Relaxed surfaces of TaB2 (P6/mmm)

Miller indices refer to the conventional cell with roughly a = 3.1 Å, c = 3.2 Å. A slab's termination, or an adsorbate's site, needn't be the most stable one. Unless it was free, the lattice is the bulk crystal's, which may come from another functional.

A (10-11) slab (8 B and 4 Ta atoms), relaxed in RPBE:
12
Lattice="3.1146 0 0 1.5573 4.2929 0 0 0 21.8947" pbc="T T F"
B 1.557 0.852 7.492
B 3.115 0.214 7.818
Ta 3.115 2.671 7.897
B 1.557 3.389 9.558
Ta 1.557 0.933 9.91
B 3.115 2.786 10.228
B 3.115 1.619 11.667
Ta 1.557 3.472 11.984
B 1.557 1.016 12.336
Ta 3.115 1.734 13.997
B 3.115 4.191 14.077
B 1.557 3.553 14.403

A (10-11) slab with CO added as an adsorbate (24 B, 1 C, 1 O and 12 Ta atoms), relaxed in RPBE with the first 18 atoms held:
38
Lattice="4.6719 4.2929 0 -4.6719 4.2929 0 0 0 21.8947" pbc="T T F"
B -3.115 5.145 6.242
B 0 5.145 6.242
B 3.115 5.145 6.242
B 0 0.214 6.568
Ta 0 2.671 6.647
B -1.557 4.506 6.568
B 1.557 4.506 6.568
Ta -1.557 6.964 6.647
Ta 1.557 6.964 6.647
B -1.557 3.389 8.308
B 1.557 3.389 8.308
B 0 7.682 8.308
Ta -3.115 5.226 8.66
Ta 0 5.226 8.66
Ta 3.115 5.226 8.66
B 0 2.786 8.978
B -1.557 7.079 8.978
B 1.557 7.079 8.978
B 0 1.63 10.392
B -1.559 5.917 10.415
B 1.559 5.917 10.416
Ta -1.553 3.478 10.742
Ta 1.553 3.478 10.742
Ta 0 7.781 10.73
B -3.121 5.326 11.097
B 0 5.316 11.094
B 3.121 5.326 11.097
Ta -1.55 6.049 12.743
Ta 1.55 6.049 12.743
Ta 0 1.76 12.838
B -3.113 4.201 12.76
B 0 4.229 12.792
B 3.112 4.201 12.759
B -1.56 3.604 13.145
B 1.56 3.604 13.145
B 0 7.841 13.141
C -0.006 1.661 14.989
O -0.01 1.589 16.14

A (10-11) slab with CO added as an adsorbate (24 B, 1 C, 1 O and 12 Ta atoms), relaxed in RPBE with the first 18 atoms held:
38
Lattice="4.6719 4.2929 0 -4.6719 4.2929 0 0 0 21.8947" pbc="T T F"
B -3.115 5.145 6.242
B 0 5.145 6.242
B 3.115 5.145 6.242
B 0 0.214 6.568
Ta 0 2.671 6.647
B -1.557 4.506 6.568
B 1.557 4.506 6.568
Ta -1.557 6.964 6.647
Ta 1.557 6.964 6.647
B -1.557 3.389 8.308
B 1.557 3.389 8.308
B 0 7.682 8.308
Ta -3.115 5.226 8.66
Ta 0 5.226 8.66
Ta 3.115 5.226 8.66
B 0 2.786 8.978
B -1.557 7.079 8.978
B 1.557 7.079 8.978
B -0.001 1.625 10.414
B -1.555 5.921 10.404
B 1.559 5.92 10.412
Ta -1.554 3.484 10.719
Ta -0.004 7.772 10.729
Ta 1.557 3.479 10.755
B -3.112 5.346 11.106
B 0 5.328 11.103
B 3.107 5.319 11.095
B -3.113 4.187 12.716
B -0.017 4.244 12.676
B 3.133 4.247 12.748
Ta 0.015 1.775 12.813
Ta -1.56 6.06 12.823
Ta 1.562 6.084 12.752
B -1.557 3.589 13.132
B 0.003 7.883 13.148
B 1.544 3.685 13.266
C 1.469 2.419 14.313
O -2.184 6.253 14.95
